Relaxed structures from a DFT study of C on Si's site at the stacking fault (4,1) on (0001) in SiC (P63mc); 4H polytype

They can include metastable forms, forms that only their symmetry keeps from distorting, and reference structures, such as a clean host or a free molecule. Many lattices were held, and may come from another functional. Learned potentials proposed many of the starting structures, and made any amorphous part.

A periodic cell with the fault and a point defect at one site (109 C and 107 Si atoms), relaxed in r2SCAN:
216
Lattice="9.2277 -5.3276 0 0 10.6552 0 0 0 22.6585" pbc="T T T"
Si 4.614 -2.664 -0.002
Si 7.69 -2.665 -0.001
Si 0 0 -0.001
Si 3.076 0 -0.001
Si 6.152 -0.001 -0.002
Si 1.538 2.663 -0.001
Si 4.614 2.663 -0.001
Si 7.69 2.663 -0.002
Si 0 5.327 -0.002
Si 3.076 5.327 -0.002
Si 6.152 5.327 -0.002
Si 1.538 7.991 -0.001
C 4.614 -2.664 1.894
C 7.69 -2.664 1.895
C 0 0 1.894
C 3.076 0 1.894
C 6.152 0 1.895
C 1.538 2.663 1.894
C 4.614 2.663 1.894
C 7.69 2.663 1.894
C 0 5.327 1.894
C 3.076 5.327 1.894
C 6.152 5.327 1.894
C 1.538 7.991 1.894
Si 6.152 -3.552 2.521
Si 1.538 -0.888 2.52
Si 4.614 -0.888 2.52
Si 7.689 -0.889 2.521
Si 0 1.775 2.52
Si 3.076 1.775 2.52
Si 6.152 1.776 2.521
Si 1.538 4.439 2.52
Si 4.614 4.439 2.521
Si 7.69 4.439 2.52
Si 0.001 7.103 2.52
Si 3.076 7.103 2.521
C 6.152 -3.551 4.411
C 1.538 -0.889 4.409
C 4.613 -0.888 4.409
C 7.689 -0.889 4.411
C 0 1.775 4.409
C 3.076 1.775 4.409
C 6.152 1.777 4.411
C 1.538 4.438 4.409
C 4.615 4.439 4.411
C 7.691 4.44 4.409
C 0.001 7.102 4.41
C 3.075 7.102 4.411
Si 7.69 -4.44 5.042
Si 3.076 -1.776 5.042
Si 6.149 -1.775 5.045
Si 1.538 0.887 5.041
Si 4.614 0.888 5.042
Si 7.69 0.888 5.042
Si 0 3.551 5.042
Si 3.076 3.551 5.043
Si 6.155 3.553 5.045
Si 1.538 6.212 5.045
Si 4.614 6.215 5.042
Si 0 8.879 5.042
C 7.689 -4.438 6.938
C 6.145 -1.772 6.943
C 9.226 -1.777 6.938
C 1.538 0.888 6.935
C 4.614 0.889 6.938
C 7.69 0.887 6.935
C 3.078 3.551 6.938
C 6.159 3.555 6.943
C 1.538 6.207 6.943
C 4.614 6.215 6.935
C 0.001 8.878 6.938
C 3.075 8.878 6.938
Si 6.149 -3.55 7.562
Si 1.538 -0.888 7.561
Si 4.604 -0.883 7.573
Si 7.687 -0.887 7.562
Si 0 1.775 7.561
Si 3.076 1.775 7.561
Si 6.154 1.777 7.562
Si 1.538 4.427 7.573
Si 4.617 4.44 7.562
Si 7.7 4.445 7.573
Si 0 7.1 7.562
Si 3.075 7.1 7.562
C 9.226 -3.551 9.446
C 6.148 -3.548 9.45
C 7.684 -0.887 9.45
C 3.078 1.776 9.446
C 6.156 1.78 9.45
C 4.62 4.441 9.45
C 0.002 7.097 9.45
C 3.074 7.097 9.45
C 1.538 9.765 9.446
C 4.593 -0.876 9.475
C 1.538 4.415 9.475
C 7.711 4.452 9.475
Si 4.605 -2.66 10.077
Si 7.687 -2.663 10.074
Si 0.036 0.02 10.106
Si 3.041 0.02 10.106
Si 6.144 0.005 10.078
Si 1.538 2.623 10.106
Si 4.616 2.665 10.074
Si 7.698 2.668 10.078
Si 0 5.318 10.078
Si 3.076 5.318 10.078
Si 6.16 5.332 10.078
Si 1.538 7.988 10.073
C 7.682 -2.66 11.96
C 4.592 -2.643 11.962
C 6.123 0.009 11.962
C 0.166 0.095 12.026
C 2.911 0.095 12.026
C 1.538 2.473 12.026
C 4.622 2.668 11.959
C 7.712 2.685 11.962
C 0.007 5.297 11.962
C 3.069 5.297 11.962
C 6.182 5.336 11.962
C 1.538 7.982 11.959
Si 7.738 -4.426 12.591
Si 6.143 -1.771 12.584
Si 3.04 -1.742 12.591
C 1.538 0.888 12.585
Si 4.566 0.901 12.591
Si 7.69 0.888 12.587
Si 0.012 3.503 12.591
Si 3.064 3.503 12.592
Si 6.161 3.557 12.584
Si 1.538 6.205 12.584
Si 4.614 6.215 12.587
Si 0.036 8.914 12.591
C 1.538 0.887 14.267
C 7.689 -4.439 14.47
C 6.151 -1.775 14.469
C 9.227 -1.775 14.47
C 4.616 0.888 14.47
C 7.69 0.888 14.47
C 3.078 3.552 14.47
C 6.153 3.552 14.469
C 1.538 6.214 14.469
C 4.614 6.216 14.47
C 0 8.878 14.47
C 3.076 8.877 14.47
Si 1.538 -0.87 15.049
Si 0.016 1.767 15.049
Si 3.061 1.766 15.049
Si 6.153 -3.551 15.098
Si 4.613 -0.888 15.096
Si 7.689 -0.889 15.098
Si 6.151 1.777 15.098
Si 1.538 4.438 15.096
Si 4.615 4.439 15.098
Si 7.691 4.44 15.096
Si 0.001 7.103 15.098
Si 3.075 7.103 15.098
C 6.154 -3.552 16.989
C 1.539 -0.872 16.959
C 4.616 -0.889 16.987
C 7.691 -0.889 16.989
C 0.014 1.768 16.959
C 3.063 1.768 16.959
C 6.151 1.776 16.989
C 1.538 4.441 16.987
C 4.613 4.438 16.989
C 7.688 4.439 16.986
C 0.001 7.105 16.989
C 3.076 7.105 16.989
Si 7.696 -4.44 17.607
Si 3.073 -1.771 17.607
Si 6.153 -1.776 17.619
Si 1.538 0.888 17.611
Si 4.608 0.888 17.607
Si 7.69 0.888 17.619
Si 0.003 3.546 17.607
Si 3.073 3.546 17.607
Si 6.151 3.551 17.619
Si 1.538 6.216 17.618
Si 4.614 6.215 17.619
Si 0.003 8.885 17.607
C 7.693 -4.438 19.505
C 3.073 -1.775 19.505
C 6.151 -1.776 19.511
C 1.538 0.887 19.507
C 4.611 0.889 19.505
C 7.69 0.888 19.512
C 0 3.548 19.505
C 3.076 3.548 19.505
C 6.153 3.552 19.511
C 1.538 6.214 19.511
C 4.614 6.215 19.512
C 0.003 8.881 19.505
Si 6.153 -3.552 20.135
Si 1.538 -0.888 20.135
Si 4.612 -0.887 20.133
Si 7.69 -0.889 20.135
Si 0.001 1.775 20.135
Si 3.075 1.775 20.135
Si 6.151 1.776 20.135
Si 1.538 4.437 20.133
Si 4.614 4.438 20.135
Si 7.692 4.441 20.133
Si 0.001 7.104 20.135
Si 3.075 7.104 20.135
C 6.153 -3.553 22.024
C 1.538 -0.888 22.024
C 4.613 -0.888 22.023
C 7.691 -0.889 22.024
C 0 1.775 22.024
C 3.076 1.775 22.024
C 6.151 1.775 22.024
C 1.538 4.438 22.023
C 4.613 4.439 22.024
C 7.691 4.44 22.023
C 0 7.104 22.024
C 3.076 7.104 22.024

A periodic cell with the fault and a point defect at one site (109 C and 107 Si atoms), relaxed in r2SCAN:
216
Lattice="9.2277 -5.3276 0 0 10.6552 0 0 0 22.6585" pbc="T T T"
Si 4.613 -2.663 0.003
Si 7.689 -2.663 0.002
Si 0 0 0.002
Si 3.076 0 0.002
Si 6.151 0 0.005
Si 1.538 2.664 0.002
Si 4.614 2.664 0.003
Si 7.689 2.664 0.003
Si 0 5.327 0.003
Si 3.076 5.328 0.005
Si 6.151 5.328 0.003
Si 1.538 7.992 0.002
C 4.613 -2.663 1.899
C 7.69 -2.664 1.897
C 0 0 1.896
C 3.076 0.001 1.897
C 6.152 0 1.903
C 1.538 2.664 1.897
C 4.614 2.665 1.899
C 7.69 2.664 1.898
C 0 5.327 1.899
C 3.076 5.328 1.903
C 6.152 5.328 1.898
C 1.538 7.992 1.898
Si 6.151 -3.551 2.523
Si 1.538 -0.887 2.522
Si 4.612 -0.888 2.527
Si 7.691 -0.889 2.527
Si 0 1.776 2.522
Si 3.076 1.776 2.523
Si 6.152 1.778 2.527
Si 1.536 4.438 2.527
Si 4.616 4.44 2.527
Si 7.69 4.44 2.522
Si 0 7.103 2.523
Si 3.075 7.106 2.527
C 6.151 -3.551 4.412
C 1.536 -0.886 4.41
C 4.609 -0.888 4.418
C 7.692 -0.892 4.418
C 0 1.773 4.41
C 3.076 1.776 4.412
C 6.154 1.78 4.418
C 1.536 4.436 4.418
C 4.618 4.44 4.418
C 7.692 4.441 4.409
C 0 7.103 4.412
C 3.073 7.107 4.418
Si 7.69 -4.44 5.042
Si 6.149 -1.776 5.046
Si 1.537 0.888 5.043
Si 4.615 0.891 5.046
Si 7.691 0.886 5.046
Si 3.079 3.552 5.046
Si 1.536 6.213 5.046
Si 4.612 6.218 5.046
Si 0 8.88 5.042
Si 3.066 -1.77 5.056
Si 0 3.54 5.056
Si 6.162 3.558 5.055
C 7.688 -4.439 6.933
C 6.145 -1.775 6.939
C 1.539 0.889 6.933
C 4.618 0.893 6.939
C 7.692 0.881 6.939
C 3.083 3.552 6.939
C 1.535 6.209 6.939
C 4.609 6.221 6.939
C 0 8.877 6.933
C 3.054 -1.764 6.963
C 0 3.527 6.963
C 6.174 3.564 6.963
Si 6.149 -3.551 7.56
Si 1.502 -0.867 7.592
Si 4.605 -0.883 7.564
Si 7.689 -0.898 7.564
Si 0 1.735 7.592
Si 3.078 1.777 7.561
Si 6.161 1.781 7.563
Si 1.538 4.429 7.564
Si 4.622 4.445 7.564
Si 7.725 4.46 7.592
Si 0 7.1 7.56
Si 3.067 7.108 7.564
C 6.144 -3.548 9.446
C 4.584 -0.879 9.448
C 7.697 -0.918 9.448
C 3.083 1.78 9.446
C 6.174 1.797 9.447
C 1.53 4.409 9.448
C 4.643 4.448 9.448
C 0 7.095 9.446
C 3.053 7.124 9.448
C 1.373 -0.793 9.511
C -0.001 1.585 9.512
C 7.855 4.535 9.511
Si 4.604 -2.659 10.071
Si 7.701 -2.713 10.078
C 0 -0.001 10.07
Si 3.028 0.013 10.078
Si 6.152 0 10.072
Si 1.526 2.615 10.078
Si 4.623 2.669 10.071
Si 7.725 2.698 10.078
Si 0 5.317 10.071
Si 3.076 5.327 10.072
Si 6.199 5.341 10.078
Si 1.502 8.025 10.078
C -0.001 10.655 11.752
C 4.612 -2.664 11.956
C 7.688 -2.664 11.956
C 3.077 -0.001 11.957
C 6.152 0 11.956
C 1.538 2.664 11.957
C 4.615 2.664 11.956
C 7.689 2.662 11.956
C 0 5.326 11.956
C 3.076 5.327 11.956
C 6.15 5.327 11.956
C 1.537 7.989 11.957
Si 7.705 -4.449 12.53
Si 1.522 0.878 12.53
Si 0 8.897 12.53
Si 6.151 -1.777 12.579
Si 9.227 -1.778 12.579
Si 4.613 0.888 12.579
Si 7.69 0.888 12.579
Si 3.075 3.55 12.579
Si 6.152 3.552 12.579
Si 1.537 6.215 12.579
Si 4.614 6.215 12.579
Si 3.074 8.879 12.579
C 7.704 -4.449 14.435
C 1.522 0.879 14.435
C 0 8.896 14.434
C 3.076 -1.777 14.466
C 6.153 -1.777 14.465
C 4.612 0.886 14.465
C 7.689 0.889 14.465
C -0.001 3.551 14.466
C 3.074 3.551 14.465
C 6.151 3.551 14.466
C 1.538 6.217 14.465
C 4.614 6.214 14.465
Si 6.159 -3.557 15.082
Si 1.535 -0.887 15.086
Si 4.613 -0.89 15.097
Si 7.69 -0.888 15.096
Si -0.001 1.772 15.086
Si 3.068 1.771 15.082
Si 6.15 1.776 15.096
Si 1.536 4.44 15.096
Si 4.613 4.438 15.096
Si 7.692 4.44 15.085
Si -0.001 7.112 15.082
Si 3.077 7.103 15.097
C 6.156 -3.555 16.98
C 1.537 -0.888 16.983
C 4.614 -0.89 16.989
C 7.69 -0.887 16.989
C -0.001 1.775 16.983
C 3.071 1.773 16.98
C 6.15 1.775 16.989
C 1.537 4.44 16.989
C 4.613 4.438 16.989
C 7.69 4.44 16.982
C -0.001 7.109 16.98
C 3.077 7.103 16.989
Si 7.691 -4.441 17.616
Si 3.075 -1.776 17.618
Si 6.153 -1.778 17.617
Si 1.536 0.887 17.616
Si 4.611 0.887 17.617
Si 7.69 0.889 17.617
Si 3.074 3.55 17.617
Si -0.001 3.551 17.618
Si 6.152 3.552 17.618
Si 1.537 6.217 17.617
Si 4.615 6.215 17.617
Si -0.001 8.881 17.616
C 7.69 -4.44 19.512
C 3.075 -1.776 19.513
C 6.151 -1.777 19.512
C 1.537 0.888 19.512
C 4.613 0.888 19.512
C 7.69 0.888 19.512
C -0.001 3.551 19.513
C 3.075 3.551 19.512
C 6.152 3.552 19.513
C 1.537 6.216 19.512
C 4.614 6.216 19.512
C 0 8.88 19.512
Si 6.152 -3.552 20.139
Si 1.537 -0.888 20.139
Si 4.613 -0.888 20.139
Si 7.689 -0.888 20.139
Si -0.001 1.775 20.139
Si 3.075 1.776 20.139
Si 6.151 1.776 20.139
Si 1.537 4.44 20.139
Si 4.614 4.44 20.139
Si 7.69 4.44 20.139
Si 0 7.104 20.139
Si 3.075 7.103 20.139
C 6.151 -3.551 22.028
C 1.538 -0.888 22.028
C 4.614 -0.888 22.029
C 7.689 -0.887 22.028
C 0 1.776 22.028
C 3.076 1.776 22.028
C 6.151 1.776 22.029
C 1.538 4.44 22.029
C 4.613 4.44 22.029
C 7.689 4.44 22.028
C 0 7.104 22.028
C 3.076 7.103 22.029

A periodic cell with the fault and a point defect at one site (109 C and 107 Si atoms), relaxed in r2SCAN:
216
Lattice="9.2277 -5.3276 0 0 10.6552 0 0 0 22.6585" pbc="T T T"
C 4.614 -2.663 1.89
C 7.691 -2.665 1.89
C 0 -0.001 1.891
C 3.076 0 1.89
C 6.152 -0.001 1.891
C 1.538 2.663 1.89
C 4.614 2.663 1.89
C 7.689 2.662 1.89
C 0.002 5.326 1.89
C 3.076 5.327 1.891
C 6.151 5.326 1.89
C 1.538 7.992 1.89
Si 6.152 -3.552 2.515
Si 1.538 -0.888 2.517
Si 4.614 -0.888 2.516
Si 7.691 -0.889 2.515
Si 0.001 1.775 2.516
Si 3.076 1.775 2.516
Si 6.152 1.775 2.516
Si 1.539 4.438 2.517
Si 4.614 4.439 2.516
Si 7.689 4.439 2.515
Si 0 7.103 2.515
Si 3.076 7.103 2.515
C 6.152 -3.553 4.405
C 1.538 -0.889 4.406
C 4.613 -0.889 4.406
C 7.69 -0.889 4.405
C 0 1.775 4.406
C 3.076 1.775 4.405
C 6.152 1.775 4.406
C 1.538 4.438 4.406
C 4.614 4.439 4.406
C 7.69 4.439 4.405
C 0 7.103 4.405
C 3.076 7.103 4.405
Si 7.69 -4.44 5.038
Si 6.152 -1.776 5.037
Si 1.538 0.887 5.039
Si 4.614 0.887 5.038
Si 7.69 0.887 5.037
Si -0.001 3.551 5.039
Si 3.076 3.551 5.038
Si 6.153 3.551 5.039
Si 1.538 6.215 5.038
Si 4.614 6.215 5.038
Si 0 8.879 5.037
Si 3.076 8.878 5.039
C 7.69 -4.44 6.933
C 6.152 -1.776 6.933
C 9.226 -1.776 6.936
C 1.538 0.887 6.934
C 4.614 0.887 6.934
C 7.69 0.887 6.933
C 3.076 3.551 6.934
C 6.154 3.552 6.936
C 1.538 6.214 6.933
C 4.614 6.214 6.933
C 0 8.879 6.933
C 3.076 8.877 6.936
Si 6.152 -3.552 7.558
Si 4.614 -0.889 7.56
Si 7.687 -0.887 7.562
Si 0 1.775 7.56
Si 3.076 1.775 7.559
Si 6.152 1.775 7.56
Si 1.538 4.439 7.56
Si 4.614 4.439 7.56
Si 7.693 4.441 7.562
Si 0 7.103 7.558
Si 3.076 7.099 7.562
Si 1.538 9.766 7.56
C 6.152 -3.552 9.446
C 4.613 -0.89 9.45
C 0 1.777 9.45
C 3.077 1.775 9.447
C 6.153 1.776 9.45
C 1.537 4.438 9.45
C 4.616 4.439 9.45
C 0.001 7.103 9.446
C 1.54 9.765 9.45
C 7.683 -0.885 9.455
C 7.697 4.443 9.455
C 3.077 7.095 9.455
Si 7.688 -2.663 10.076
Si 0.011 0.005 10.087
Si 3.076 -0.001 10.075
Si 6.142 0.005 10.087
Si 9.225 0 10.076
Si 1.539 2.663 10.075
Si 4.615 2.663 10.075
Si 7.693 2.665 10.076
Si 3.076 5.315 10.087
Si 6.155 5.328 10.076
Si 1.539 7.987 10.076
Si 4.614 7.987 10.076
C 7.686 -2.66 11.964
C 0.022 0.011 11.989
C 3.077 -0.003 11.96
C 6.132 0.011 11.989
C 9.222 0.001 11.964
C 1.537 2.664 11.96
C 4.616 2.664 11.96
C 7.695 2.667 11.964
C 3.077 5.303 11.989
C 6.159 5.329 11.964
C 1.54 7.984 11.964
C 4.613 7.984 11.964
Si 7.699 -4.435 12.591
Si 6.144 -1.772 12.592
Si 9.226 -1.775 12.586
Si 1.573 0.907 12.619
Si 4.58 0.907 12.618
Si 7.682 0.892 12.591
Si 3.077 3.511 12.619
Si 6.156 3.553 12.586
Si 1.539 6.205 12.591
Si 4.615 6.205 12.591
Si 0.01 8.883 12.591
Si 3.077 8.875 12.586
C 7.722 -4.431 14.476
C 6.129 -1.755 14.476
C 9.22 -1.771 14.47
C 7.66 0.897 14.476
C 1.706 0.983 14.538
C 4.449 0.983 14.537
C 3.077 3.359 14.538
C 6.163 3.557 14.47
C 1.546 6.183 14.476
C 4.608 6.183 14.476
C 0.025 8.9 14.476
C 3.077 8.867 14.47
Si 6.153 -3.553 15.106
Si 1.58 -0.856 15.11
Si 4.575 -0.856 15.11
Si 7.68 -0.883 15.103
Si 0.05 1.794 15.11
C 3.077 1.775 15.095
Si 6.105 1.794 15.11
Si 1.547 4.388 15.11
Si 4.607 4.388 15.11
Si 7.702 4.445 15.103
Si 0.001 7.103 15.106
Si 3.077 7.09 15.103
C 3.077 1.775 16.795
C 6.153 -3.552 16.994
C 4.611 -0.892 16.993
C 7.689 -0.887 16.993
C 0 1.78 16.993
C 6.154 1.78 16.993
C 1.534 4.438 16.994
C 4.62 4.438 16.993
C 7.693 4.441 16.993
C 0.001 7.103 16.994
C 3.077 7.1 16.993
C 1.543 9.763 16.993
Si 7.693 -4.439 17.62
Si 6.151 -1.775 17.619
Si 9.226 -1.775 17.623
Si 1.554 0.896 17.569
Si 4.6 0.897 17.569
Si 7.689 0.888 17.62
Si 3.077 3.533 17.569
Si 6.156 3.553 17.623
Si 1.539 6.213 17.62
Si 4.615 6.213 17.62
Si 0.003 8.88 17.62
Si 3.077 8.876 17.623
C 7.693 -4.439 19.512
C 6.151 -1.775 19.511
C 9.226 -1.775 19.512
C 1.552 0.895 19.481
C 4.602 0.895 19.48
C 7.689 0.888 19.512
C 3.077 3.536 19.481
C 6.156 3.553 19.512
C 1.539 6.213 19.512
C 4.614 6.213 19.512
C 0.002 8.88 19.512
C 3.077 8.876 19.512
Si 6.153 -3.552 20.136
Si 1.542 -0.883 20.125
Si 4.612 -0.883 20.126
Si 7.689 -0.887 20.137
Si 0.007 1.776 20.125
Si 3.077 1.775 20.127
Si 6.147 1.776 20.126
Si 1.542 4.434 20.125
Si 4.612 4.434 20.125
Si 7.692 4.44 20.137
Si 0.001 7.103 20.137
Si 3.077 7.101 20.137
C 6.152 -3.552 22.023
C 1.539 -0.885 22.017
C 4.614 -0.884 22.017
C 7.691 -0.888 22.024
C 0.004 1.774 22.017
C 3.076 1.775 22.018
C 6.149 1.774 22.017
C 1.542 4.437 22.017
C 4.611 4.437 22.017
C 7.69 4.439 22.024
C 0 7.103 22.024
C 3.077 7.103 22.024
Si 4.615 -2.662 22.653
Si 7.692 -2.666 22.652
Si 0.001 0 22.654
Si 3.076 0.001 22.652
Si 6.152 0 22.654
Si 1.54 2.663 22.652
Si 4.613 2.663 22.652
Si 7.688 2.662 22.653
Si 0.003 5.326 22.652
Si 3.077 5.327 22.654
Si 6.15 5.326 22.652
Si 1.538 7.993 22.653

A periodic cell with the fault and a point defect at one site (109 C and 107 Si atoms), relaxed in r2SCAN:
216
Lattice="9.2277 -5.3276 0 0 10.6552 0 0 0 22.6585" pbc="T T T"
Si 4.614 -2.662 0.008
Si 7.691 -2.665 0.008
Si 0 0 0.006
Si 3.076 -0.001 0.003
Si 6.152 0 0.006
Si 1.537 2.664 0.003
Si 4.615 2.664 0.003
Si 7.689 2.662 0.008
Si 0.002 5.327 0.008
Si 3.076 5.327 0.006
Si 6.15 5.327 0.008
Si 1.538 7.993 0.008
C 4.615 -2.66 1.905
C 7.693 -2.666 1.905
C 0 0 1.902
C 3.076 0 1.896
C 6.152 0 1.902
C 1.538 2.664 1.896
C 4.614 2.664 1.896
C 7.687 2.662 1.905
C 0.004 5.326 1.905
C 3.076 5.328 1.902
C 6.148 5.326 1.905
C 1.537 7.995 1.905
Si 6.152 -3.552 2.529
Si 1.539 -0.882 2.532
Si 4.613 -0.882 2.532
Si 7.691 -0.889 2.526
Si 0.006 1.774 2.532
Si 3.076 1.776 2.512
Si 6.146 1.774 2.532
Si 1.543 4.435 2.531
Si 4.609 4.435 2.532
Si 7.689 4.439 2.526
Si 0 7.103 2.529
Si 3.076 7.105 2.526
C 6.152 -3.552 4.418
C 1.543 -0.875 4.426
C 4.61 -0.875 4.426
C 7.689 -0.887 4.412
C 0.013 1.774 4.426
C 3.076 1.776 4.386
C 6.139 1.774 4.426
C 1.547 4.43 4.426
C 4.605 4.43 4.426
C 7.69 4.44 4.412
C 0 7.104 4.418
C 3.076 7.103 4.412
Si 7.698 -4.438 5.043
Si 6.146 -1.769 5.043
Si 9.226 -1.775 5.047
Si 7.681 0.89 5.043
Si 6.153 3.553 5.047
Si 1.541 6.207 5.043
Si 4.611 6.208 5.043
Si 0.005 8.886 5.043
Si 3.076 8.878 5.047
Si 1.574 0.909 5.07
Si 4.578 0.909 5.071
Si 3.076 3.511 5.071
C 7.722 -4.432 6.934
C 6.129 -1.752 6.934
C 9.218 -1.77 6.936
C 7.658 0.896 6.934
C 6.161 3.558 6.937
C 1.547 6.184 6.934
C 4.604 6.184 6.934
C 0.023 8.904 6.934
C 3.076 8.868 6.936
C 1.708 0.986 6.998
C 4.444 0.986 6.998
C 3.076 3.356 6.998
Si 6.152 -3.551 7.554
Si 1.575 -0.853 7.563
Si 4.577 -0.853 7.563
Si 7.68 -0.882 7.558
Si 0.048 1.79 7.563
C 3.076 1.776 7.56
Si 6.103 1.79 7.563
Si 1.549 4.391 7.563
Si 4.602 4.391 7.563
Si 7.699 4.445 7.558
Si 0 7.104 7.554
Si 3.076 7.093 7.558
C 3.076 1.776 9.237
C 6.152 -3.551 9.438
C 1.538 -0.888 9.441
C 4.614 -0.889 9.441
C 7.688 -0.887 9.442
C -0.001 1.777 9.441
C 6.153 1.777 9.441
C 1.537 4.441 9.441
C 4.615 4.44 9.441
C 7.692 4.441 9.442
C 0 7.104 9.438
C 3.076 7.101 9.442
Si 3.076 0.018 10.016
Si 1.553 2.655 10.016
Si 4.598 2.655 10.016
Si 4.613 -2.663 10.063
Si 7.69 -2.663 10.063
Si 0.002 0.001 10.065
Si 6.15 0.001 10.065
Si 7.689 2.664 10.064
Si 0 5.328 10.064
Si 3.076 5.326 10.066
Si 6.152 5.327 10.063
Si 1.538 7.992 10.064
C 3.076 0.018 11.92
C 1.553 2.655 11.92
C 4.599 2.655 11.92
C 4.615 -2.662 11.951
C 7.691 -2.665 11.951
C 0 0 11.952
C 6.152 0 11.952
C 7.689 2.662 11.951
C 0.002 5.328 11.951
C 3.076 5.328 11.952
C 6.15 5.328 11.951
C 1.537 7.993 11.951
Si 3.076 -1.767 12.562
Si 6.153 -1.776 12.577
Si 1.54 0.889 12.566
Si 4.611 0.889 12.566
Si 7.69 0.887 12.577
Si 0.008 3.547 12.562
Si 3.076 3.549 12.566
Si 6.144 3.547 12.562
Si 9.226 3.552 12.577
Si 1.539 6.217 12.577
Si 4.613 6.217 12.577
Si 7.689 6.214 12.577
C 3.076 -1.77 14.456
C 6.153 -1.776 14.465
C 1.539 0.889 14.458
C 4.613 0.889 14.458
C 7.691 0.887 14.465
C 0.005 3.549 14.456
C 6.146 3.549 14.456
C 3.076 3.55 14.458
C 9.227 3.551 14.465
C 1.538 6.217 14.465
C 4.614 6.217 14.465
C 7.689 6.215 14.465
Si 6.152 -3.552 15.097
Si 1.538 -0.886 15.093
Si 4.614 -0.886 15.093
Si 7.693 -0.89 15.093
Si 0.001 1.775 15.093
Si 3.076 1.776 15.093
Si 6.151 1.775 15.093
Si 1.54 4.439 15.093
Si 4.612 4.439 15.093
Si 7.687 4.438 15.093
Si 0 7.103 15.097
Si 3.076 7.107 15.093
C 6.152 -3.552 16.991
C 1.538 -0.888 16.988
C 4.614 -0.888 16.988
C 7.691 -0.889 16.988
C 0 1.775 16.988
C 3.076 1.776 16.988
C 6.152 1.775 16.988
C 1.539 4.439 16.989
C 4.614 4.439 16.988
C 7.688 4.439 16.988
C 0 7.103 16.991
C 3.076 7.105 16.988
Si 7.69 -4.44 17.62
Si 3.076 -1.775 17.62
Si 6.153 -1.776 17.62
Si 1.538 0.888 17.62
Si 4.614 0.888 17.62
Si 7.69 0.887 17.62
Si 0.001 3.551 17.62
Si 3.076 3.552 17.62
Si 6.151 3.551 17.62
Si 1.539 6.216 17.62
Si 4.614 6.216 17.62
Si 0 8.879 17.62
C 7.69 -4.44 19.516
C 3.076 -1.776 19.516
C 6.152 -1.776 19.516
C 1.538 0.888 19.515
C 4.614 0.888 19.515
C 7.69 0.887 19.516
C 0 3.551 19.516
C 3.076 3.552 19.515
C 6.152 3.551 19.516
C 1.538 6.216 19.516
C 4.614 6.216 19.516
C 0 8.879 19.516
Si 6.152 -3.552 20.143
Si 1.538 -0.888 20.142
Si 4.614 -0.888 20.142
Si 7.69 -0.888 20.143
Si 0 1.775 20.142
Si 3.076 1.776 20.141
Si 6.152 1.775 20.141
Si 1.538 4.44 20.142
Si 4.614 4.44 20.142
Si 7.69 4.439 20.144
Si 0 7.103 20.143
Si 3.076 7.104 20.144
C 6.152 -3.552 22.034
C 1.538 -0.888 22.03
C 4.615 -0.888 22.03
C 7.691 -0.889 22.034
C 0 1.775 22.03
C 3.076 1.776 22.03
C 6.152 1.775 22.03
C 1.538 4.44 22.03
C 4.614 4.44 22.03
C 7.689 4.439 22.034
C 0 7.103 22.034
C 3.076 7.104 22.034
